Relaxed structures: Pmmn RuB2(110) on P42/mnm SnO2(110)

3 cells of RuB2(110) on 3 of SnO2(110), with [1-11] along [1-10]; the film is strained by +1.0% and −3.2% in the plane and +0.5% along its normal. The learned potential PET-MAD placed the film on the substrate, for up to three pairs of terminations. DFT then relaxed up to 6 Å on each side of the interface, with the rest of the substrate held and the rest of the film rigid, and the same atoms of each slab alone.

The interface (60 B, 72 O, 30 Ru and 36 Sn atoms), relaxed in r2SCAN+rVV10:
198
Lattice="0 6.7203 0 -9.6145 0 0 0 0 44.8" pbc="T T F"
O -6.411 0 6.763
O -3.206 0 6.763
O -0.001 0 6.763
O -8.012 2.111 7.936
O -4.807 2.111 7.936
O -1.602 2.111 7.936
O -8.013 4.6 7.934
O -4.808 4.6 7.934
O -1.603 4.6 7.934
Sn -8.012 6.716 7.928
Sn -4.808 6.716 7.928
Sn -1.603 6.716 7.928
Sn -6.411 3.356 8.199
Sn -3.206 3.356 8.199
Sn -0.001 3.356 8.199
O -9.613 6.716 9.376
O -6.408 6.716 9.376
O -3.203 6.716 9.376
O -6.41 3.359 10.192
O -3.205 3.359 10.192
O -0.001 3.359 10.192
Sn -6.41 6.718 11.422
Sn -3.205 6.718 11.422
Sn 0 6.718 11.422
O -8.012 1.313 11.469
O -4.807 1.313 11.469
O -1.602 1.313 11.469
Sn -8.012 3.358 11.512
Sn -4.808 3.358 11.512
Sn -1.603 3.358 11.512
O -8.012 5.403 11.47
O -4.807 5.403 11.47
O -1.603 5.403 11.47
O -6.41 3.36 12.768
O -3.205 3.36 12.768
O 0 3.36 12.768
O -6.41 0 13.516
O -3.205 0 13.516
O 0 0 13.516
Sn -8.012 0 14.822
Sn -4.807 0 14.822
Sn -1.602 0 14.822
O -8.012 2.054 14.822
O -4.807 2.054 14.822
O -1.602 2.054 14.822
Sn -6.41 3.36 14.822
Sn -3.205 3.36 14.822
Sn 0 3.36 14.822
O -8.012 4.666 14.822
O -4.807 4.666 14.822
O -1.602 4.666 14.822
O -6.41 0 16.128
O -3.205 0 16.128
O 0 0 16.128
O -6.41 3.36 16.877
O -3.205 3.36 16.877
O 0 3.36 16.877
Sn -6.41 0 18.183
Sn -3.205 0 18.183
Sn 0 0 18.183
O -8.012 1.306 18.183
O -4.807 1.306 18.183
O -1.602 1.306 18.183
Sn -8.012 3.36 18.183
Sn -4.807 3.36 18.183
Sn -1.602 3.36 18.183
O -8.012 5.414 18.183
O -4.807 5.414 18.183
O -1.602 5.414 18.183
O -6.41 3.36 19.489
O -3.205 3.36 19.489
O 0 3.36 19.489
O -6.41 0 20.237
O -3.205 0 20.237
O 0 0 20.237
O -8.004 2.059 21.549
O -4.811 2.06 21.542
Sn -9.608 3.358 21.479
Sn -6.405 3.365 21.5
Sn -3.209 3.357 21.496
O -8.006 4.66 21.535
O -4.804 4.664 21.544
Sn -4.817 0.002 21.594
O -1.602 2.059 21.562
O -1.605 4.653 21.551
Sn -8.003 6.719 21.589
Sn -1.607 6.715 21.577
O -3.22 0.008 22.902
O -9.611 6.702 22.876
O -6.411 6.71 22.933
O -9.574 3.376 23.506
O -6.386 3.38 23.547
O -3.219 3.355 23.544
Sn -7.996 3.34 24.735
Sn -1.559 3.38 24.678
O -1.625 5.386 24.723
O -8.095 1.332 24.832
O -4.812 1.344 24.842
O -1.552 1.367 24.821
Sn -4.789 3.345 24.79
O -8.012 5.362 24.89
Sn -3.198 0.022 25.021
O -4.817 5.338 24.974
Sn -0.037 6.685 24.984
Sn -6.442 0.017 25.114
O -6.452 3.099 26.164
O -2.932 3.296 26.213
O -9.561 3.586 26.183
B -3.086 0.049 27.37
B -6.287 2.362 27.416
B -9.492 4.431 27.386
B -2.433 2.917 27.504
B -8.758 0.662 27.577
B -5.527 5.194 27.712
Ru -6.689 0.226 27.9
Ru -0.917 6.296 27.89
Ru -0.372 2.395 28.042
Ru -4.214 1.79 28.077
Ru -7.299 4.148 28.084
Ru -3.483 4.746 28.078
B -2.165 1.309 28.318
B -8.541 5.783 28.269
B -7.811 1.987 28.365
B -1.388 4.212 28.401
B -4.58 6.504 28.356
B -5.298 3.591 28.455
B -0.026 6.14 29.844
B -7.167 1.051 29.89
B -3.239 1.653 29.908
B -0.761 3.284 29.911
B -6.432 3.894 29.948
B -3.958 5.535 29.923
Ru -5.079 0.538 30.429
Ru -1.223 1.2 30.396
Ru -8.278 2.776 30.415
Ru -4.412 3.432 30.449
Ru -1.844 5.048 30.408
Ru -7.625 5.688 30.396
B -3.045 0.103 30.894
B -8.724 0.706 30.87
B -6.258 2.333 30.892
B -2.308 2.958 30.882
B -9.448 4.592 30.878
B -5.514 5.195 30.901
B -4.13 0.419 32.368
B -1.657 2.042 32.367
B -7.334 2.66 32.368
B -4.862 4.282 32.367
B -0.925 4.9 32.368
B -8.067 6.522 32.367
Ru -9.164 1.542 32.848
Ru -2.754 3.782 32.848
Ru -5.959 6.022 32.848
Ru -5.317 2.202 32.851
Ru -8.522 4.442 32.851
Ru -2.112 6.683 32.851
B -7.147 1.087 33.331
B -3.212 1.701 33.332
B -0.737 3.327 33.331
B -6.416 3.941 33.332
B -3.942 5.567 33.331
B -0.007 6.181 33.332
B -2.549 0.798 34.81
B -8.229 1.413 34.807
B -5.754 3.038 34.81
B -1.819 3.653 34.807
B -8.959 5.278 34.81
B -5.024 5.893 34.807
Ru -0.437 0.308 35.25
Ru -6.212 0.964 35.261
Ru -3.641 2.548 35.25
Ru -9.417 3.204 35.261
Ru -6.846 4.788 35.25
Ru -3.007 5.444 35.261
B -4.108 0.466 35.773
B -1.63 2.09 35.776
B -7.313 2.706 35.773
B -4.835 4.33 35.776
B -0.903 4.946 35.773
B -8.04 6.57 35.776
B -9.161 0.16 37.383
B -6.653 1.761 37.388
B -2.752 2.4 37.383
B -0.243 4.001 37.388
B -5.956 4.64 37.383
B -3.448 6.241 37.388
Ru -4.558 1.276 37.664
Ru -0.728 1.938 37.674
Ru -7.763 3.517 37.664
Ru -3.933 4.179 37.674
Ru -1.353 5.757 37.664
Ru -7.138 6.419 37.674
B -2.503 0.841 38.089
B -8.223 1.487 38.082
B -5.708 3.081 38.089
B -1.813 3.727 38.082
B -8.913 5.321 38.089
B -5.018 5.967 38.082

The strained slab of Pmmn RuB2(110) alone (60 B and 30 Ru atoms), relaxed in r2SCAN+rVV10:
90
Lattice="0 6.7203 0 -9.6145 0 0 0 0 24" pbc="T T F"
B -8.731 0.629 6.742
B -6.223 2.231 6.748
B -2.321 2.869 6.742
B -9.428 4.471 6.748
B -5.526 5.109 6.742
B -3.018 6.712 6.747
Ru -6.683 0.186 7.174
Ru -4.109 1.772 7.171
Ru -0.273 2.426 7.174
Ru -7.314 4.011 7.171
Ru -3.478 4.666 7.174
Ru -0.905 6.252 7.171
B -2.078 1.306 7.468
B -7.794 1.948 7.457
B -5.282 3.546 7.466
B -1.385 4.188 7.457
B -8.487 5.786 7.466
B -4.589 6.428 7.456
B -7.134 1.003 9.06
B -3.199 1.618 9.061
B -0.724 3.243 9.06
B -6.403 3.858 9.061
B -3.929 5.483 9.06
B -9.608 6.098 9.061
Ru -5.039 0.505 9.575
Ru -1.182 1.158 9.589
Ru -8.243 2.745 9.575
Ru -4.386 3.398 9.589
Ru -1.834 4.985 9.575
Ru -7.591 5.638 9.589
B -3.014 0.064 10.033
B -8.687 0.675 10.031
B -6.218 2.304 10.033
B -2.277 2.915 10.031
B -9.423 4.544 10.033
B -5.482 5.155 10.031
B -4.097 0.384 11.52
B -1.624 2.007 11.519
B -7.301 2.624 11.52
B -4.829 4.247 11.519
B -0.892 4.864 11.52
B -8.034 6.487 11.519
Ru -9.131 1.507 12
Ru -5.284 2.167 12.002
Ru -2.721 3.747 12
Ru -8.489 4.407 12.002
Ru -5.926 5.987 12
Ru -2.08 6.647 12.002
B -7.114 1.052 12.483
B -3.179 1.666 12.484
B -0.704 3.292 12.483
B -6.383 3.906 12.484
B -3.909 5.532 12.483
B -9.588 6.146 12.484
B -2.516 0.762 13.961
B -8.196 1.377 13.959
B -5.721 3.002 13.961
B -1.786 3.618 13.959
B -8.926 5.242 13.961
B -4.991 5.858 13.959
Ru -0.404 0.273 14.402
Ru -6.179 0.929 14.412
Ru -3.609 2.513 14.402
Ru -9.384 3.169 14.412
Ru -6.813 4.753 14.402
Ru -2.975 5.409 14.412
B -4.075 0.431 14.924
B -1.597 2.054 14.928
B -7.28 2.671 14.924
B -4.802 4.295 14.928
B -0.871 4.911 14.924
B -8.007 6.535 14.928
B -9.128 0.124 16.535
B -6.62 1.726 16.539
B -2.719 2.365 16.535
B -0.21 3.966 16.539
B -5.924 4.605 16.535
B -3.415 6.206 16.539
Ru -4.525 1.241 16.816
Ru -0.696 1.903 16.826
Ru -7.73 3.481 16.816
Ru -3.9 4.143 16.826
Ru -1.32 5.721 16.816
Ru -7.105 6.383 16.826
B -2.47 0.805 17.241
B -8.19 1.452 17.233
B -5.675 3.046 17.241
B -1.78 3.692 17.233
B -8.88 5.286 17.241
B -4.985 5.932 17.233
